Relaxed structures: Pnma BiCuS2(001) on I4/mmm SnF4(001)

2 cells of BiCuS2(001) on 3 of SnF4(001), with [010] along [100]; the film is strained by +4.4% and −1.3% in the plane and −2.1% along its normal. The learned potential PET-MAD placed the film on the substrate, for up to three pairs of terminations. DFT then relaxed up to 6 Å on each side of the interface, with the rest of the substrate held and the rest of the film rigid, and the same atoms of each slab alone.

The interface (16 Bi, 16 Cu, 60 F, 32 S and 15 Sn atoms), relaxed in r2SCAN+rVV10:
139
Lattice="4.0647 0 0 0 12.1941 0 0 0 61.44" pbc="T T F"
F 4.053 0 6.978
F 4.053 4.065 6.978
F 4.053 8.13 6.978
F 4.063 2.03 8.841
F 2.028 4.061 8.841
F 4.063 6.095 8.841
F 2.028 8.126 8.841
F 4.063 10.159 8.841
F 2.028 12.191 8.841
Sn 4.061 4.061 8.855
Sn 4.061 8.126 8.855
Sn 4.061 12.19 8.855
F 4.061 0.003 10.746
F 4.061 4.067 10.746
F 4.061 8.132 10.746
F 2.03 2.034 10.879
F 2.03 6.099 10.879
F 2.03 10.163 10.879
F 2.032 0 12.77
F 0 2.032 12.77
Sn 2.032 2.032 12.77
F 2.032 4.065 12.77
F 0 6.097 12.77
Sn 2.032 6.097 12.77
F 2.032 8.129 12.77
F 0 10.162 12.77
Sn 2.032 10.162 12.77
F 0 0 14.673
F 2.032 2.032 14.67
F 0 4.065 14.673
F 2.032 6.097 14.67
F 0 8.129 14.673
F 2.032 10.162 14.67
Sn 0 0 16.573
F 2.032 0 16.573
F 0 2.032 16.573
Sn 0 4.065 16.573
F 2.032 4.065 16.573
F 0 6.097 16.573
Sn 0 8.129 16.573
F 2.032 8.129 16.573
F 0 10.162 16.573
F 0 0 18.473
F 2.032 2.032 18.476
F 0 4.065 18.473
F 2.032 6.097 18.476
F 0 8.129 18.473
F 2.032 10.162 18.476
F 2.032 0 20.376
F 0 2.032 20.376
Sn 2.032 2.032 20.376
F 2.032 4.065 20.376
F 0 6.097 20.376
Sn 2.032 6.097 20.376
F 2.032 8.129 20.376
F 0 10.162 20.376
Sn 2.032 10.162 20.376
F 0.004 4.106 22.247
F 2.029 2.02 22.273
F 2.028 6.103 22.275
F 0.008 8.129 22.347
F 2.028 10.135 22.273
F 0.004 12.145 22.305
F 0.003 2.016 24.107
Sn 4.064 4.046 24.131
F 2.031 4.077 24.195
Sn 0.004 8.117 24.233
Sn 0 12.182 24.192
F 2.033 12.168 24.249
F 0.003 6.078 24.283
F 2.037 8.122 24.299
F 0.003 10.152 24.343
F 4.06 3.9 26.007
F 4.063 0.124 26.072
F 0.004 8.103 26.121
S 2.013 10.534 27.921
S 2.014 4.555 28.082
Cu 2.011 2.385 28.626
Cu 2.009 8.414 28.625
S 4.044 1.486 29.064
S 4.042 7.569 29.201
Bi 4.046 11.14 29.526
Bi 4.046 5.038 29.707
Bi 2.009 2.165 31.561
Bi 2.009 8.293 31.57
S 2.01 11.857 32.026
S 2.01 5.795 32.093
Cu 4.043 5.131 33.051
Cu 4.043 11.229 33.051
S 4.041 2.858 33.165
S 4.041 8.955 33.165
S 4.043 5.904 35.205
S 4.043 12.001 35.205
Cu 4.041 2.082 35.316
Cu 4.041 8.179 35.316
S 2.01 2.757 36.303
S 2.01 8.854 36.303
Bi 2.013 5.272 36.841
Bi 2.013 11.37 36.841
Bi 4.046 1.983 38.581
Bi 4.046 8.08 38.581
S 4.041 4.498 39.114
S 4.041 10.595 39.114
Cu 2.009 5.176 40.099
Cu 2.009 11.273 40.099
S 2.012 1.352 40.215
S 2.012 7.449 40.215
S 2.01 4.4 42.248
S 2.01 10.497 42.248
Cu 2.01 2.125 42.366
Cu 2.01 8.223 42.366
S 4.043 1.451 43.348
S 4.043 7.548 43.348
Bi 4.039 5.032 43.883
Bi 4.039 11.129 43.883
Bi 2.006 2.228 45.618
Bi 2.006 8.325 45.618
S 2.012 5.81 46.155
S 2.012 11.907 46.155
Cu 4.043 5.131 47.14
Cu 4.043 11.229 47.14
S 4.041 2.858 47.254
S 4.041 8.955 47.254
S 4.043 5.904 49.294
S 4.043 12.001 49.294
Cu 4.041 2.082 49.405
Cu 4.041 8.179 49.405
S 2.01 2.71 50.387
S 2.01 8.807 50.387
Bi 2.008 5.215 50.871
Bi 2.008 11.312 50.871
Bi 4.046 1.988 52.838
Bi 4.046 8.085 52.838
S 4.044 4.494 53.378
S 4.044 10.591 53.378
Cu 2.012 5.405 53.767
Cu 2.012 11.502 53.767
S 2.013 1.427 54.461
S 2.013 7.524 54.461

The strained slab of Pnma BiCuS2(001) alone (16 Bi, 16 Cu and 32 S atoms), relaxed in r2SCAN+rVV10:
64
Lattice="4.0647 0 0 0 12.1941 0 0 0 40.32" pbc="T T F"
S 2.002 4.45 6.937
S 2.002 10.547 6.938
Cu 2.002 2.321 7.608
Cu 2.002 8.419 7.609
S 4.034 1.425 8.012
S 4.034 7.523 8.013
Bi 4.034 5.006 8.568
Bi 4.034 11.104 8.568
Bi 2 2.152 10.507
Bi 2 8.249 10.507
S 2.001 5.742 10.969
S 2.001 11.839 10.969
Cu 4.033 5.101 11.983
Cu 4.033 11.197 11.983
S 4.032 2.827 12.097
S 4.032 8.924 12.097
S 4.033 5.873 14.137
S 4.033 11.97 14.137
Cu 4.031 2.051 14.248
Cu 4.031 8.148 14.248
S 2 2.726 15.235
S 2 8.823 15.235
Bi 2.003 5.242 15.773
Bi 2.003 11.339 15.773
Bi 4.036 1.952 17.512
Bi 4.036 8.049 17.512
S 4.032 4.467 18.046
S 4.032 10.564 18.046
Cu 1.999 5.145 19.031
Cu 1.999 11.242 19.031
S 2.002 1.321 19.147
S 2.002 7.418 19.147
S 2.001 4.369 21.18
S 2.001 10.466 21.18
Cu 2.001 2.094 21.298
Cu 2.001 8.191 21.298
S 4.034 1.42 22.28
S 4.034 7.517 22.28
Bi 4.029 5.001 22.815
Bi 4.029 11.098 22.815
Bi 1.997 2.196 24.55
Bi 1.997 8.294 24.55
S 2.002 5.779 25.087
S 2.002 11.876 25.087
Cu 4.033 5.101 26.072
Cu 4.033 11.197 26.072
S 4.032 2.827 26.186
S 4.032 8.924 26.186
S 4.033 5.873 28.225
S 4.033 11.97 28.225
Cu 4.031 2.051 28.336
Cu 4.031 8.148 28.336
S 2 2.679 29.319
S 2 8.776 29.319
Bi 1.999 5.184 29.803
Bi 1.999 11.281 29.803
Bi 4.036 1.957 31.77
Bi 4.036 8.054 31.77
S 4.034 4.463 32.309
S 4.034 10.56 32.309
Cu 2.002 5.374 32.699
Cu 2.002 11.471 32.699
S 2.003 1.396 33.393
S 2.003 7.493 33.393
